Relaxed structures: amorphous La0.6P0.4O1.9 on GaN

The learned potential PET-MAD made the insulator by melting and quenching. DFT then relaxed each cell, the stacks only partly.

A cell of the glass alone (La20O65P14), relaxed in r2SCAN:
99
Lattice="11.5394 0.3301 -0.188 0.3301 11.5894 0.136 -0.188 0.136 11.5441" pbc="T T T"
O 10.576 6.598 0.001
O 2.612 3.032 0.107
O 10.909 0.73 0.232
O 7.573 2.762 0.305
P 6.142 2.256 0.485
O 9.684 9.803 0.583
P 0.337 6.904 0.749
O 1.423 5.884 1.018
O 6.219 0.858 1.152
La 6.077 9.935 1.159
La 0.683 10.071 1.154
O 10.093 3.463 1.313
O 5.248 6.142 1.263
O 5.291 3.125 1.42
La 8.915 0.881 1.612
O 11.54 8.058 1.83
La 3.109 4.382 1.863
O 7.002 7.818 1.998
O 7.583 5.391 2.06
O 4.055 8.735 2.179
P 6.491 6.426 2.311
O 0.795 3.516 2.523
P 10.887 3.426 2.627
O 7.815 10.598 2.651
O 10.841 10.861 2.816
O 4.729 10.943 2.931
La 9.428 9.058 3.024
O 10.755 1.999 3.15
O 2.268 10.322 3.071
P 3.71 9.795 3.211
O 7.679 2.138 3.304
La 5.682 1.208 3.52
O 10.276 4.433 3.637
O 3.531 2.674 3.685
O 5.857 6.143 3.654
La 7.888 4.12 4.28
O 2.781 5.611 4.254
O 8.568 7.617 4.675
O 3.966 9.287 4.664
La 0.631 11.494 4.776
O 2.866 0.638 4.911
P 2.758 2.155 4.897
La 0.742 5.055 4.873
O 1.345 2.624 5.074
O 11.698 9.528 5.232
O 5.859 3.179 5.381
La 4.22 6.929 5.431
O 9.965 0.407 5.999
P 8.14 7.128 6.045
O 8.8 2.713 6.134
O 3.529 2.738 6.212
O 8.588 5.64 6.157
O 6.597 7.153 6.236
O 5.231 0.91 6.261
O 0.186 6.863 6.257
P 5.092 2.428 6.455
P 0.694 8.279 6.496
O 2.251 8.246 6.609
P 9.114 1.364 6.827
La 3.755 10.543 6.871
O 1.583 11.213 6.957
O 0.173 4.28 7.113
O 8.687 7.989 7.199
O 7.843 0.707 7.33
O 5.368 2.831 7.887
O 4.379 7.266 7.854
La 9.519 4.237 7.992
O 2.489 5.048 7.992
O 0.267 8.699 7.959
O 9.994 1.751 8.067
O 5.727 10.047 8.213
P 1.053 4.605 8.324
La 6.472 7.859 8.631
La 0.259 11.109 8.65
La 6.09 0.441 8.824
O 3.45 0.659 8.88
O 0.417 5.756 9.129
La 2.602 7.44 9.135
O 1.127 3.306 9.158
O 8.634 6.054 9.182
La 10.167 7.747 9.175
O 2.812 9.939 9.234
La 3.507 3.311 9.696
O 9.949 10.275 9.696
P 3.224 11.213 10.047
O 9.898 3.763 10.136
O 8.085 8.796 10.368
O 5.349 2.205 10.625
O 6.253 5.898 10.596
O 1.88 11.73 10.629
O 3.741 5.626 10.827
O 4.781 7.903 10.81
P 8.839 10.091 10.755
O 7.82 11.242 10.83
O 4.297 10.937 11.077
P 4.982 6.445 11.203
O 0.627 8.066 11.185
La 0.155 2.514 11.372
La 8.533 5.082 11.37

A cell of the glass alone (La20O65P14), relaxed in r2SCAN:
99
Lattice="11.3975 0.2166 0.1303 0.2166 11.0206 -0.1347 0.1303 -0.1347 11.8998" pbc="T T T"
La 6.519 2.743 0.185
O 11.185 1.335 0.331
O 2.972 8.534 0.343
O 6.269 0.314 0.358
La 3.657 5.997 0.424
O 1.408 5.068 0.586
O 5.988 7.051 0.662
O 8.208 9.672 0.984
La 10.578 10.625 1.186
La 0.911 2.708 1.498
P 8.806 4.633 1.454
P 7.222 10.783 1.463
O 0.78 8.728 1.588
O 8.745 6.145 1.747
O 10.251 4.236 1.795
P 2.324 8.59 1.761
O 7.872 0.905 2.164
O 7.735 3.848 2.217
La 11.183 6.597 2.241
O 4.194 4.659 2.332
O 2.523 7.173 2.359
O 6.261 10.127 2.441
O 2.963 2.375 2.521
O 5.434 2.489 2.501
O 2.885 9.725 2.586
La 7.156 7.724 2.827
P 4.146 3.224 2.952
O 11.282 1.264 3.085
O 9.743 8.25 3.22
O 1.324 4.716 3.259
O 10.149 10.517 3.814
O 5.169 7.774 3.858
La 7.249 2.291 4.209
La 4.617 10.237 4.261
P 10.775 0.787 4.443
P 9.573 9.151 4.443
O 4.116 3.451 4.473
O 10.671 5.71 4.516
P 0.711 5.089 4.619
La 3.921 6.069 4.686
O 8.07 9.346 4.659
O 9.728 1.735 5.015
O 7.829 6.591 5.028
O 0.443 0.116 5.244
O 6.015 0.785 5.168
O 1.511 6.281 5.215
O 8.325 4.111 5.487
O 0.865 3.909 5.606
O 10.242 8.804 5.736
O 6.021 5.033 5.755
P 7.519 5.356 5.877
O 3.351 0.385 6.324
O 5.584 9.309 6.282
O 3.335 8.151 6.494
La 2.853 2.712 6.616
La 10.311 3.311 6.874
La 7.959 8.29 6.944
O 3.341 5.123 7.054
P 4.647 8.52 7.242
La 1.726 10.346 7.171
O 7.831 5.704 7.377
La 5.651 0.625 7.488
O 0.739 1.809 7.534
O 4.98 2.779 7.464
La 1.44 6.217 7.722
O 5.468 7.306 7.652
O 7.877 1.948 7.8
O 10.874 5.315 8.126
La 5.349 4.838 8.235
O 7.342 9.985 8.286
O 4.272 9.462 8.401
O 10.838 10.64 8.578
O 0.778 8.346 8.729
O 9.655 8.369 8.842
P 8.134 2.436 9.211
O 9.585 3.008 9.235
O 2.915 2.954 9.328
P 10.866 9.266 9.265
O 2.172 10.873 9.389
O 7.201 3.602 9.646
La 9.389 5.481 9.847
La 0.465 1.564 9.852
O 4.721 1.344 10.233
O 2.001 5.777 10.214
O 7.991 1.356 10.311
La 8.041 9.834 10.311
O 5.207 6.335 10.376
P 3.657 2.442 10.547
O 7.638 7.133 10.478
O 0.281 3.887 10.609
La 3.801 10.207 10.675
O 10.627 9.515 10.784
O 5.846 8.76 10.858
P 0.886 5.198 11.085
P 6.221 7.278 11.056
O 4.456 3.576 11.282
O 2.625 1.803 11.516
O 11.111 6.39 11.457
O 8.608 4.212 11.87

A cell of the glass alone (La20O65P14), relaxed in r2SCAN:
99
Lattice="11.7996 -0.3989 0.0195 -0.3989 11.3381 0.6085 0.0195 0.6085 11.3958" pbc="T T T"
O 8.683 3.842 0.411
O 4.302 5.694 0.484
O 10.032 1.694 0.733
O 7.584 1.58 0.841
O 11.525 4.6 0.783
O 4.789 1.201 1.03
O 0.032 8.551 1.012
O 3.335 10.394 0.965
P 8.792 2.519 1.146
O 1.473 0.689 1.168
O 2.686 3.964 1.255
O 9.479 9.027 1.296
La 0.504 2.813 1.459
P 3.263 5.338 1.589
O 2.267 6.52 1.641
O 5.926 3.705 1.685
O 7.034 9.64 2.227
La 11.468 6.112 2.404
O 5.006 8.118 2.639
O 8.732 2.723 2.678
La 6.523 5.556 2.87
La 6.326 1.862 2.968
O 3.98 5.292 2.958
O 8.876 6.36 3.02
P 5.858 9.298 3.164
La 2.613 11.289 3.183
O 11.185 3.844 3.518
O 1.986 8.946 3.463
O 5.016 10.524 3.478
La 8.966 8.542 3.636
O 1.426 2.956 4.053
O 11.353 8.163 4.06
O 4.24 1.373 4.274
O 1.27 5.565 4.367
La 3.381 7.022 4.444
O 6.855 3.821 4.47
P 0.602 4.173 4.465
O 6.593 8.796 4.451
O 9.108 10.763 4.547
P 0.888 9.1 4.557
O 7.799 1.022 4.986
La 9.096 3.474 4.961
O 0.878 10.563 5
O 5.449 6.236 5.133
P 9.118 0.215 5.157
O 10.204 1.282 5.477
P 4.34 0.93 5.748
O 10.08 5.636 5.747
O 1.392 8.184 5.699
O 0.088 3.982 5.904
O 8.964 7.885 6.198
O 2.93 0.707 6.301
La 0.735 1.574 6.291
La 5.75 4.369 6.539
O 5.083 2.015 6.564
O 4.729 10.973 6.557
O 7.771 5.782 6.732
P 9.155 6.426 6.685
La 6.413 7.976 6.67
O 3.967 8.084 6.764
O 2.896 5.882 6.926
La 0.445 6.324 7.045
O 8.486 10.669 7.028
O 7.784 2.904 7.143
La 6.915 0.444 7.434
P 3.736 6.882 7.761
La 2.058 9.678 7.828
O 9.876 6.48 8.039
O 5.116 6.28 8.067
O 0.249 8.304 8.179
O 0.075 11.109 8.151
O 1.507 2.664 8.264
La 10.151 9.121 8.523
O 5.776 9.512 8.591
P 7.94 3.119 8.697
O 7.662 7.942 8.881
O 9.202 3.883 8.979
O 0.546 4.939 8.988
O 3.043 7.465 8.983
O 6.616 3.781 9.141
O 8.036 1.671 9.245
P 1.537 3.786 9.334
O 2.945 4.304 9.574
P 6.822 8.978 9.628
O 7.774 10.199 9.866
O 2.421 10.095 10.019
O 3.98 1.606 10.142
La 1.627 0.603 10.25
La 10.269 5.469 10.342
O 0.968 3.068 10.581
O 10.789 10.363 10.734
O 10.075 7.971 10.839
O 6.099 8.515 10.874
La 4.894 4.001 11.014
P 4.695 0.798 11.236
La 3.689 8.693 11.278
O 5.6 11.542 11.362
P 10.581 9.163 11.698
La 8.03 11.527 11.822

A cell of the glass alone (La20O65P14), relaxed in r2SCAN:
99
Lattice="11.2407 -0.1474 0.1711 -0.1474 11.1402 0.0467 0.1711 0.0467 11.6794" pbc="T T T"
P 4.248 0.783 0.253
O 1.013 9.487 0.332
O 8.906 4.722 0.543
O 5.765 0.839 0.602
O 8.353 2.347 0.604
P 1.361 5.593 0.581
O 2.303 6.799 0.729
La 9.336 6.998 0.826
O 2.177 4.309 1.003
O 10.676 2.879 1.123
P 9.263 3.434 1.272
O 3.384 0.828 1.505
O 5.925 3.466 1.515
O 0.173 5.892 1.517
P 0.576 9.798 1.749
O 0.253 0.117 1.766
O 8.112 10.94 1.904
O 7.465 8.168 2.046
O 5.242 9.397 2.183
La 1.382 2.329 2.358
O 10.621 8.719 2.361
La 7.002 1.68 2.535
O 1.719 9.504 2.728
O 8.84 3.469 2.753
O 5.343 6.933 2.814
P 6.086 8.263 2.795
La 4.468 4.548 2.986
La 1.316 7.176 3.531
O 3.366 2.534 3.862
La 8.721 9.722 3.918
La 3.475 10.816 3.995
O 2.961 5.945 4.139
O 10.075 0.944 4.157
O 10.304 5.978 4.213
O 6.425 8.658 4.239
O 1.329 0.747 4.333
O 0.679 3.485 4.258
O 5.908 0.382 4.475
O 7.389 2.257 4.948
La 9.76 3.464 4.999
O 5.582 4.854 4.987
O 2.888 8.835 5.051
P 11.155 0.501 5.157
La 4.687 7.141 5.316
O 8.944 7.791 5.309
P 9.978 6.722 5.526
P 6.852 0.936 5.56
O 10.789 10.186 5.641
O 7.973 -0.067 5.842
La 2.199 2.655 5.852
O 0.09 7.455 5.899
O 3.171 0.312 6.378
O 11.153 1.467 6.356
O 9.593 5.614 6.551
La 1.602 9.448 6.849
O 6.148 1.283 6.881
O 5.837 8.601 6.879
La 6.137 3.899 6.953
O 8.625 2.932 7.154
O 4.455 5.72 7.298
O 2.376 7.136 7.298
O 2.165 4.719 7.762
P 3.111 5.972 7.958
La 8.726 0.032 8.298
P 5.55 8.803 8.327
La 4.313 0.658 8.403
O 1.878 2.007 8.437
La 11.258 5.911 8.365
O 4.62 2.984 8.507
P 8.815 3.419 8.608
O 9.57 9.032 8.62
O 4.045 9.069 8.578
O 10.235 3.916 8.843
O 7.699 4.453 8.887
O 6.293 9.998 8.95
O 6.015 7.432 9.032
O 10.996 0.462 9.248
O 0.574 8.413 9.184
O 1.946 10.808 9.165
P 1.222 0.929 9.354
O 8.481 2.222 9.523
O 3.22 6.174 9.462
P 10.307 8.408 9.789
La 2.721 3.674 10.036
O 9.909 6.917 10.024
P 6.048 7.006 10.594
O 8.225 10.989 10.554
O 5.714 5.543 10.713
La 2.765 8.546 10.668
O 1.318 1.522 10.772
O 1.059 5.39 10.817
O 4.232 2.076 11.023
La 6.621 3.372 11.007
O 7.423 7.388 11.116
O 10.047 9.066 11.147
O 4.119 10.709 11.113
O 5.042 7.963 11.233
La 10.109 0.557 11.741
La 6.767 9.842 11.779

A cell of the glass alone (La20O65P14), relaxed in r2SCAN:
99
Lattice="11.0789 0.0699 0.1084 0.0699 11.4316 0.3742 0.1084 0.3742 11.5417" pbc="T T T"
O 4.653 2.39 0.179
O 7.536 0.092 0.375
O 7.213 3.207 0.446
O 0.597 3.262 0.679
O 2.957 5.189 0.677
O 8.75 6.135 0.787
O 0.797 6.49 0.832
O 5.776 6.695 1.47
O 8.067 9.091 1.475
P 2.029 5.995 1.599
O 2.765 10.293 1.557
O 9.403 1.742 1.826
La 2.604 2.723 1.847
La 4.67 8.706 1.774
La 6.502 1.894 2.032
La 10.194 4.467 2.046
O 2.775 7.114 2.374
O 4.879 3.815 2.575
O 10.606 9.045 2.639
O 1.529 5.023 2.737
O 5.738 10.695 2.795
O 4.307 1.203 3.051
La 7.388 6.469 3.058
O 1.518 1.331 3.179
P 9.507 1.374 3.305
O 8.095 4.288 3.259
O 9.933 6.711 3.282
La 1.374 10.476 3.415
P 10.44 8.056 3.808
O 8.037 1.316 3.872
P 4.87 11.274 3.919
O 10.198 2.546 4.042
O 10.143 11.443 4.036
P 4.758 4.177 4.078
O 4.968 5.684 4.242
O 0.762 7.954 4.34
O 6.163 8.22 4.313
O 3.713 10.325 4.327
O 3.319 3.882 4.627
La 2.489 6.41 4.803
O 5.74 3.343 4.915
O 9.438 8.536 4.902
O 5.731 11.446 5.189
La 1.33 1.933 5.388
La 8.21 3.371 5.382
La 8.071 10.509 5.601
O 7.739 5.763 5.657
P 5.657 7.97 5.738
O 0.419 5.622 5.79
O 4.14 7.877 5.875
O 1.561 10.973 5.915
O 8.525 1.008 6.607
O 3.352 1.419 6.578
O 10.514 3.488 6.567
O 6.159 9.134 6.63
P 6.73 6.306 6.691
O 0.435 11.424 6.732
P 0.362 4.556 6.9
La 3.985 10.689 6.894
O 1.456 8.085 6.987
O 1.773 3.966 7.176
O 5.755 5.296 7.233
La 4.439 3.219 7.267
O 6.723 2.473 7.45
La 10.035 7.518 7.369
P 7.421 1.133 7.71
O 8.974 9.582 7.699
O 7.582 7.026 7.752
O 6.559 11.354 7.972
O 10.928 5.334 8.274
P 1.624 8.614 8.388
O 2.089 10.064 8.546
O 8.175 1.145 9.041
O 4.601 9.427 9.013
La 10.456 11.313 8.982
O 2.755 7.679 9.063
O 0.304 8.45 9.127
La 7.068 9.031 9.084
O 4.442 1.434 9.486
O 10.908 2.073 9.615
O 3.804 3.858 9.671
P 4.037 8.262 9.84
O 5.07 7.181 9.939
La 0.989 3.892 10.007
O 9.341 7.262 10.021
O 7.42 5.753 10.321
P 3.966 2.513 10.43
O 8.61 10.141 10.679
O 9.744 4.814 10.795
P 8.804 6.058 10.827
O 0.361 10.572 10.941
O 2.548 2.113 10.961
La 8.956 2.372 10.955
La 2.535 11.097 10.966
O 3.504 8.78 11.168
O 6.256 9.967 11.449
La 5.518 5.307 11.599
La 10.39 8.73 11.846
P 7.661 10.407 11.929

A cell of the glass alone (La20O65P14), relaxed in r2SCAN:
99
Lattice="11.3512 -0.2221 0.1223 -0.2221 11.8461 -0.0942 0.1223 -0.0942 11.537" pbc="T T T"
O 3.33 6.983 -0.003
O 7.403 8.207 0.219
O 8.838 10.964 0.296
O 9.529 1.637 0.448
O 1.686 2.057 0.61
O 5.247 4.091 0.605
O 0.984 6.32 0.746
O 2.285 9.615 0.889
P 9.235 0.366 1.211
La 11.286 3.65 1.193
La 5.312 6.456 1.463
La 0.025 8.313 1.649
O 4.566 8.834 1.73
La 3.446 3.155 1.905
O 9.324 6.669 1.941
O 10.567 0.09 2.112
La 7.426 2.895 2.081
P 3.17 9.371 2.123
O 8.049 0.501 2.163
La 6.886 9.948 2.248
O 5.397 1.992 2.544
O 1.52 4.128 2.732
O 7.416 5.237 2.793
O 9.722 3.174 2.918
O 4.06 5.302 2.906
P 8.205 6.527 2.945
O 9.297 9.78 2.882
O 7.17 7.643 2.96
O 2.401 8.32 2.993
O 3.353 10.653 2.956
O 0.271 10.528 3.303
P 10.235 10.91 3.274
O -0.001 6.644 3.789
La 2.267 5.589 4.249
O 6.075 10.543 4.247
La 5.075 0.656 4.33
O 8.876 6.572 4.441
O 9.993 -0.066 4.52
O 3.01 2.017 4.514
O 7.579 2.162 4.632
La 10.265 2.541 4.894
La 2.005 9.911 4.912
P 10.351 6.624 5.029
O 1.234 3.569 5.331
P 1.99 2.268 5.641
O 0.907 1.161 5.727
O 10.305 5.286 5.936
O 2.869 7.677 5.911
O 10.634 7.817 5.874
O 3.602 11.148 5.923
P 7.37 2.036 6.165
O 6.424 0.849 6.452
O 5.324 7.746 6.632
O 6.775 3.34 6.686
La 5.669 10.209 6.678
O 8.779 1.758 6.781
O 0.905 10.352 6.858
La 10.155 11.246 6.86
O 2.708 2.367 7.015
O 1.208 5.64 6.998
O 4.031 5.648 7.007
P 3.933 7.198 6.958
O 8.055 9.758 7.168
P 11.1 5.06 7.399
O 10.831 3.613 7.674
La 6.686 5.408 7.791
La 0.964 8.086 8.018
La 2.764 -0.068 8.13
O 8.14 7.407 8.208
O 3.419 7.722 8.304
P 8.543 8.844 8.283
O 10.579 6.085 8.382
O 10.057 9.07 8.416
O 4.374 10.649 8.577
La 2.815 4.175 8.767
O 10.262 0.211 8.929
O 8.315 4.612 8.879
O 1.657 9.682 9.43
La 9.418 2.649 9.529
O 5.343 4.227 9.575
O 8 9.46 9.665
O 1.733 6.184 9.817
O 5.898 8.075 9.816
O 3.093 2.073 9.894
O 0.719 2.813 10.062
O 1.426 0.354 10.294
La 3.745 9.185 10.307
La 10.821 10.388 10.371
P 1.749 1.809 10.62
La 9.207 6.271 10.558
P 6.827 8.916 10.667
P 6.225 4.112 10.845
O 7.193 2.931 10.893
O 6.903 5.49 11.091
O 9.935 4.3 11.156
O 2.659 4.508 11.349
P 2.237 5.985 11.262
O 10.726 8.2 11.277
O 6.123 10.117 11.266

A periodic stack with two interfaces, and hydrogen caps where the channel is cut (Ga120H18La22N120O77P14), relaxed in r2SCAN:
371
Lattice="9.5674 5.5237 0 -9.5674 5.5237 0 0 0 46.5598" pbc="T T T"
Ga -4.795 8.25 0.036
Ga -1.582 2.749 0.062
Ga 3.159 5.535 0.149
Ga 1.605 2.785 0.153
Ga 0 5.494 0.227
Ga 1.582 8.294 0.257
N 6.351 7.326 0.537
N -7.943 4.616 0.601
N -4.771 4.641 0.6
N 7.986 4.624 0.615
N -6.384 7.338 0.637
N -3.153 7.409 0.618
N 3.209 7.393 0.632
N 0.021 1.851 0.693
N -1.618 4.596 0.679
N 4.744 4.59 0.659
N 0.009 7.352 0.703
N 1.605 4.606 0.789
Ga -4.785 4.614 2.537
Ga 6.367 7.358 2.545
Ga 0 1.839 2.616
Ga -7.963 4.629 2.583
Ga -1.615 4.601 2.613
Ga 4.785 4.595 2.61
Ga 7.976 4.605 2.563
Ga -6.373 7.351 2.584
Ga -3.179 7.367 2.563
Ga -0.012 7.369 2.647
Ga 3.206 7.374 2.613
Ga 1.598 4.599 2.686
N 0 0 3.237
N -4.784 2.762 3.237
N -1.595 2.762 3.237
N 1.595 2.762 3.237
N 4.784 2.762 3.237
N -6.378 5.524 3.237
N -3.189 5.524 3.237
N 0 5.524 3.237
N 3.189 5.524 3.237
N 6.378 5.524 3.237
N -1.595 8.286 3.237
N 1.595 8.286 3.237
Ga 0 0 5.194
Ga -4.784 2.762 5.194
Ga -1.595 2.762 5.194
Ga 1.595 2.762 5.194
Ga 4.784 2.762 5.194
Ga -6.378 5.524 5.194
Ga -3.189 5.524 5.194
Ga 0 5.524 5.194
Ga 3.189 5.524 5.194
Ga 6.378 5.524 5.194
Ga -1.595 8.286 5.194
Ga 1.595 8.286 5.194
N -3.189 1.841 5.835
N 0 1.841 5.835
N 3.189 1.841 5.835
N -7.973 4.603 5.835
N -4.784 4.603 5.835
N -1.595 4.603 5.835
N 1.595 4.603 5.835
N 4.784 4.603 5.835
N 7.973 4.603 5.835
N -3.189 7.365 5.835
N 0 7.365 5.835
N 3.189 7.365 5.835
Ga -3.189 1.841 7.792
Ga 0 1.841 7.792
Ga 3.189 1.841 7.792
Ga -7.973 4.603 7.792
Ga -4.784 4.603 7.792
Ga -1.595 4.603 7.792
Ga 1.595 4.603 7.792
Ga 4.784 4.603 7.792
Ga 7.973 4.603 7.792
Ga -3.189 7.365 7.792
Ga 0 7.365 7.792
Ga 3.189 7.365 7.792
N 0 0 8.432
N -4.784 2.762 8.432
N -1.595 2.762 8.432
N 1.595 2.762 8.432
N 4.784 2.762 8.432
N -6.378 5.524 8.432
N -3.189 5.524 8.432
N 0 5.524 8.432
N 3.189 5.524 8.432
N 6.378 5.524 8.432
N -1.595 8.286 8.432
N 1.595 8.286 8.432
Ga 0 0 10.389
Ga -4.784 2.762 10.389
Ga -1.595 2.762 10.389
Ga 1.595 2.762 10.389
Ga 4.784 2.762 10.389
Ga -6.378 5.524 10.389
Ga -3.189 5.524 10.389
Ga 0 5.524 10.389
Ga 3.189 5.524 10.389
Ga 6.378 5.524 10.389
Ga -1.595 8.286 10.389
Ga 1.595 8.286 10.389
N -3.189 1.841 11.029
N 0 1.841 11.029
N 3.189 1.841 11.029
N -7.973 4.603 11.029
N -4.784 4.603 11.029
N -1.595 4.603 11.029
N 1.595 4.603 11.029
N 4.784 4.603 11.029
N 7.973 4.603 11.029
N -3.189 7.365 11.029
N 0 7.365 11.029
N 3.189 7.365 11.029
H -3.189 1.841 12.049
H 0 1.841 12.049
H 3.189 1.841 12.049
H -7.973 4.603 12.049
H -1.595 4.603 12.049
H 4.784 4.603 12.049
H -3.189 7.365 12.049
H 0 7.365 12.049
H 3.189 7.365 12.049
H -3.189 1.841 16.009
H 0 1.841 16.009
H 3.189 1.841 16.009
H -7.973 4.603 16.009
H -1.595 4.603 16.009
H 4.784 4.603 16.009
H -3.189 7.365 16.009
H 0 7.365 16.009
H 3.189 7.365 16.009
N -3.189 1.841 17.029
N 0 1.841 17.029
N 3.189 1.841 17.029
N -7.973 4.603 17.029
N -4.784 4.603 17.029
N -1.595 4.603 17.029
N 1.595 4.603 17.029
N 4.784 4.603 17.029
N 7.973 4.603 17.029
N -3.189 7.365 17.029
N 0 7.365 17.029
N 3.189 7.365 17.029
Ga 0 0 17.669
Ga -4.784 2.762 17.669
Ga -1.595 2.762 17.669
Ga 1.595 2.762 17.669
Ga 4.784 2.762 17.669
Ga -6.378 5.524 17.669
Ga -3.189 5.524 17.669
Ga 0 5.524 17.669
Ga 3.189 5.524 17.669
Ga 6.378 5.524 17.669
Ga -1.595 8.286 17.669
Ga 1.595 8.286 17.669
N 0 0 19.626
N -4.784 2.762 19.626
N -1.595 2.762 19.626
N 1.595 2.762 19.626
N 4.784 2.762 19.626
N -6.378 5.524 19.626
N -3.189 5.524 19.626
N 0 5.524 19.626
N 3.189 5.524 19.626
N 6.378 5.524 19.626
N -1.595 8.286 19.626
N 1.595 8.286 19.626
Ga -3.189 1.841 20.266
Ga 0 1.841 20.266
Ga 3.189 1.841 20.266
Ga -7.973 4.603 20.266
Ga -4.784 4.603 20.266
Ga -1.595 4.603 20.266
Ga 1.595 4.603 20.266
Ga 4.784 4.603 20.266
Ga 7.973 4.603 20.266
Ga -3.189 7.365 20.266
Ga 0 7.365 20.266
Ga 3.189 7.365 20.266
N -3.189 1.841 22.223
N 0 1.841 22.223
N 3.189 1.841 22.223
N -7.973 4.603 22.223
N -4.784 4.603 22.223
N -1.595 4.603 22.223
N 1.595 4.603 22.223
N 4.784 4.603 22.223
N 7.973 4.603 22.223
N -3.189 7.365 22.223
N 0 7.365 22.223
N 3.189 7.365 22.223
Ga 0 0 22.863
Ga -4.784 2.762 22.863
Ga -1.595 2.762 22.863
Ga 1.595 2.762 22.863
Ga 4.784 2.762 22.863
Ga -6.378 5.524 22.863
Ga -3.189 5.524 22.863
Ga 0 5.524 22.863
Ga 3.189 5.524 22.863
Ga 6.378 5.524 22.863
Ga -1.595 8.286 22.863
Ga 1.595 8.286 22.863
N 0 0 24.82
N -4.784 2.762 24.82
N -1.595 2.762 24.82
N 1.595 2.762 24.82
N 4.784 2.762 24.82
N -6.378 5.524 24.82
N -3.189 5.524 24.82
N 0 5.524 24.82
N 3.189 5.524 24.82
N 6.378 5.524 24.82
N -1.595 8.286 24.82
N 1.595 8.286 24.82
Ga 0.011 1.831 25.424
Ga -1.613 4.616 25.445
Ga 1.6 4.597 25.429
Ga 3.182 7.363 25.393
Ga 6.381 7.359 25.434
Ga -7.973 4.608 25.478
Ga -4.782 4.628 25.484
Ga 4.801 4.595 25.491
Ga 7.961 4.596 25.501
Ga -6.373 7.361 25.489
Ga -3.184 7.355 25.534
Ga -0.011 7.375 25.476
N 0.028 1.818 27.339
N 3.177 7.348 27.301
N -3.178 1.888 27.383
N -4.797 4.634 27.437
N -1.613 4.625 27.374
N 1.621 4.583 27.366
N 7.916 4.589 27.436
N -6.384 7.344 27.446
N 1.575 10.1 27.424
N 4.818 4.598 27.45
N -3.182 7.318 27.496
N -0.009 7.36 27.459
Ga -1.542 2.769 27.866
Ga 0.012 5.496 27.92
Ga 3.209 5.509 27.936
Ga 4.753 8.302 27.858
Ga 1.6 2.735 28.001
Ga 1.609 8.261 27.969
Ga 9.518 5.513 28.062
Ga -4.786 8.255 28.126
Ga -6.415 5.502 28.153
Ga -3.197 5.48 28.24
Ga 6.39 5.608 28.153
Ga -1.613 8.29 28.2
O -1.202 2.908 29.718
O 4.438 8.142 29.712
O 0.052 5.11 29.762
O 9.378 5.516 29.829
O 3.228 5.86 29.775
O 1.324 2.926 29.867
O 6.324 6.01 29.945
O 1.931 8.021 29.886
O -4.823 8.222 29.943
O -6.566 5.43 29.96
O -1.601 8.222 30.035
O -3.167 5.149 30.081
P 0.057 3.639 30.345
P 3.256 7.293 30.31
La 6.2 4.023 31.142
La -3.131 2.778 31.205
La 1.104 10.156 31.263
La -1.433 6.257 31.519
La -5.297 6.506 31.582
O -0.224 3.759 31.8
O 3.513 7.313 31.782
O -3.171 7.428 32.306
O -7.231 5.894 32.795
O -0.48 0.333 32.922
O 4.146 3.138 32.949
O 6.771 6.961 33.048
O -4.808 3.953 33.061
O -2.472 4.53 33.07
O 1.018 8.318 33.1
O 7.005 4.569 33.459
P 7.73 5.919 33.648
O -0.934 6.87 33.811
P -3.676 4.455 33.998
O 3.019 5.196 33.976
La 3.373 7.683 34.126
P 3.449 3.738 34.175
P 0.193 7.784 34.277
La 1.251 0.763 34.622
La -3.086 8.064 34.628
O 2.214 2.925 34.66
O -4.042 5.816 34.651
O 8.042 6.239 35.124
O -0.486 8.933 35.076
O -3.506 3.514 35.218
O 1.137 7.046 35.245
O 4.446 3.699 35.379
O -6.865 4.285 35.383
O 4.241 6.786 36.017
La 2.45 5.231 36.6
La 6.279 7.019 36.728
O -2.395 7.308 36.835
P -7.109 4.244 36.904
O -8.361 5.145 37.154
La -3.596 5.279 37.158
La -0.347 8.26 37.351
O 2.109 8.351 37.405
O -5.903 4.715 37.697
O 0.321 6.092 37.974
O 0.955 3.704 38.062
O -1.526 4.373 38.089
O -3.753 2.987 38.456
P -0.091 4.718 38.546
O 6.353 5.396 38.521
O 3.272 5.55 38.549
O -6.476 7.19 38.863
O -1.088 9.756 39.136
O -4.114 6.356 39.252
La 3.661 7.757 39.377
O -1.31 1.193 39.532
P 7.483 5.375 39.532
La -8.42 6.037 39.625
P -5.441 6.827 39.919
O -0.116 4.731 40.085
O 1.534 8.888 40.182
La -2.406 3.449 40.351
La 2.533 4.251 40.386
La -2.701 7.962 40.518
O 4.522 2.612 40.664
O 7.004 4.996 40.949
O -5.961 5.781 40.926
O 1.535 2.148 41.092
O 3.199 6.306 41.065
O -4.492 3.009 41.385
O -2.716 6.009 41.61
P 1.059 8.905 41.642
O -0.367 8.242 41.79
O 0.759 10.441 41.912
O -0.734 1.781 42.6
O 2.032 8.381 42.666
O -2.252 3.728 42.831
O 1.425 4.728 42.834
O 4.427 4.409 42.947
La 4.173 6.878 42.928
O -3.124 8.461 42.968
La -4.591 4.842 43.052
La 1.658 1.374 43.179
La 8.224 4.797 43.246
La -1.26 6.37 43.336
P -1.792 2.43 43.499
O 6.692 6.89 43.689
P 5.372 3.64 43.823
P 1.591 4.715 44.31
O -6.337 5.699 44.549
O -5.005 3.027 44.635
O 0.134 0.2 44.731
O -3.014 5.696 44.694
O -4.938 8.178 44.739
O -1.006 8.301 44.743
O -1.183 2.854 44.85
O 6.184 4.606 44.79
O 2.787 5.561 44.848
O 1.731 3.263 44.863
O 0.319 5.36 44.945
Ga -4.78 2.834 46.403
Ga -6.347 5.524 46.35
Ga 0.023 0.03 46.51
Ga 6.346 5.439 46.542
Ga -3.177 5.561 46.484
Ga -1.547 8.308 46.461
